Relaxed structures: Pm-3m RuAl(110) on P63mc BeO(11-20)

3 cells of RuAl(110) on 2 of BeO(11-20), with [1-10] along [0001]; the film is strained by +4.2% and +3.6% in the plane and −2.7% along its normal. The learned potential PET-MAD placed the film on the substrate, for up to three pairs of terminations. DFT then relaxed up to 6 Å on each side of the interface, with the rest of the substrate held and the rest of the film rigid, and the same atoms of each slab alone.

The interface (18 Al, 48 Be, 48 O and 18 Ru atoms), relaxed in r2SCAN+rVV10:
132
Lattice="4.3662 0 0 0 9.3139 0 0 0 40.32" pbc="T T F"
O 2.756 0.756 6.715
O 0.573 3.904 6.715
O 2.756 5.413 6.715
O 0.573 8.561 6.715
Be 4.259 0.61 6.895
Be 2.075 4.052 6.896
Be 4.259 5.266 6.895
Be 2.075 8.709 6.896
O 0.538 1.551 8.011
Be 2.186 1.57 7.979
Be 0.002 3.09 7.978
O 2.72 3.109 8.01
O 0.538 6.208 8.011
Be 2.186 6.227 7.979
Be 0.002 7.746 7.978
O 2.72 7.766 8.01
O 2.716 0.781 9.368
Be 4.362 0.772 9.384
O 0.533 3.877 9.368
Be 2.179 3.886 9.384
O 2.716 5.438 9.368
Be 4.362 5.429 9.384
O 0.533 8.534 9.368
Be 2.179 8.543 9.384
O 0.533 1.552 10.706
Be 2.183 1.552 10.706
Be 0 3.105 10.706
O 2.716 3.105 10.706
O 0.533 6.209 10.706
Be 2.183 6.209 10.706
Be 0 7.762 10.706
O 2.716 7.762 10.706
Be 0 0.776 12.05
O 2.716 0.776 12.05
O 0.533 3.881 12.05
Be 2.183 3.881 12.05
Be 0 5.433 12.05
O 2.716 5.433 12.05
O 0.533 8.538 12.05
Be 2.183 8.538 12.05
O 0.533 1.552 13.394
Be 2.183 1.552 13.394
Be 0 3.105 13.394
O 2.716 3.105 13.394
O 0.533 6.209 13.394
Be 2.183 6.209 13.394
Be 0 7.762 13.394
O 2.716 7.762 13.394
Be 0 0.776 14.739
O 2.716 0.776 14.739
O 0.533 3.881 14.739
Be 2.183 3.881 14.739
Be 0 5.433 14.739
O 2.716 5.433 14.739
O 0.533 8.538 14.739
Be 2.183 8.538 14.739
O 0.533 1.552 16.083
Be 2.183 1.552 16.083
Be 0 3.105 16.083
O 2.716 3.105 16.083
O 0.533 6.209 16.083
Be 2.183 6.209 16.083
Be 0 7.762 16.083
O 2.716 7.762 16.083
O 2.716 0.777 17.414
Be 4.364 0.78 17.413
O 0.533 3.884 17.437
Be 2.183 3.884 17.444
Be 0.002 5.43 17.435
O 2.718 5.431 17.436
O 0.534 8.537 17.417
Be 2.182 8.534 17.422
O 0.531 1.574 18.731
Be 2.176 1.574 18.736
O 2.713 3.125 18.8
Be 4.364 3.123 18.796
O 0.536 6.192 18.777
Be 2.183 6.195 18.782
Be 0.005 7.746 18.753
O 2.721 7.745 18.758
Be 4.351 0.766 20.049
O 2.72 0.763 20.05
O 0.552 8.574 20.056
Be 2.185 8.563 20.08
O 0.534 3.887 20.194
Be 2.18 3.872 20.218
Be 0.005 5.435 20.182
O 2.728 5.432 20.19
O 0.55 1.519 21.308
Be 2.09 1.539 21.283
O 0.592 6.382 21.346
Be 2.143 6.371 21.367
Be 0.003 7.832 21.367
O 2.777 7.84 21.403
O 2.734 2.965 21.478
Be 4.337 2.989 21.475
Al 2.737 8.457 23.33
Ru 0.623 0.785 23.365
Ru 0.659 6.664 23.498
Al 2.802 2.304 23.571
Ru 0.612 3.844 23.702
Al 2.827 5.359 23.764
Al 0.635 8.461 25.441
Ru 2.824 0.646 25.51
Al 0.653 2.146 25.548
Ru 2.852 3.76 25.628
Ru 2.818 6.98 25.583
Al 0.642 5.399 25.678
Ru 0.647 0.667 27.601
Al 2.831 2.174 27.619
Ru 0.657 3.769 27.61
Al 2.831 5.377 27.633
Ru 0.644 6.94 27.627
Al 2.83 8.486 27.626
Ru 2.829 0.689 29.68
Al 0.645 2.24 29.661
Ru 2.829 3.793 29.68
Al 0.645 5.345 29.661
Ru 2.829 6.898 29.68
Al 0.645 8.45 29.661
Ru 0.646 0.689 31.687
Al 2.828 2.24 31.722
Ru 0.646 3.794 31.687
Al 2.828 5.345 31.722
Ru 0.646 6.898 31.687
Al 2.828 8.45 31.722
Ru 2.829 0.69 33.711
Al 0.645 2.242 33.693
Ru 2.829 3.795 33.711
Al 0.645 5.347 33.693
Ru 2.829 6.9 33.711
Al 0.645 8.452 33.693

The strained slab of Pm-3m RuAl(110) alone (18 Al and 18 Ru atoms), relaxed in r2SCAN+rVV10:
36
Lattice="4.3662 0 0 0 9.3139 0 0 0 24" pbc="T T F"
Ru 0.653 0.692 6.89
Al 2.837 2.245 6.933
Ru 0.653 3.797 6.89
Al 2.836 5.349 6.934
Ru 0.652 6.901 6.89
Al 2.836 8.454 6.933
Al 0.651 2.244 8.898
Al 0.652 5.349 8.898
Al 0.652 8.454 8.898
Ru 2.835 0.692 8.958
Ru 2.835 3.797 8.958
Ru 2.835 6.902 8.958
Ru 0.652 0.692 10.958
Al 2.835 2.244 10.987
Ru 0.652 3.797 10.959
Al 2.835 5.349 10.987
Ru 0.652 6.901 10.958
Al 2.835 8.454 10.987
Ru 2.834 0.692 13.028
Al 0.65 2.244 13.009
Ru 2.834 3.797 13.028
Al 0.65 5.349 13.009
Ru 2.834 6.902 13.028
Al 0.65 8.454 13.009
Ru 0.651 0.693 15.035
Ru 0.651 3.797 15.035
Ru 0.651 6.902 15.035
Al 2.833 2.244 15.07
Al 2.833 5.349 15.07
Al 2.833 8.454 15.07
Al 0.65 2.246 17.041
Al 0.65 5.351 17.041
Al 0.65 8.455 17.041
Ru 2.834 0.694 17.059
Ru 2.834 3.799 17.059
Ru 2.834 6.903 17.059
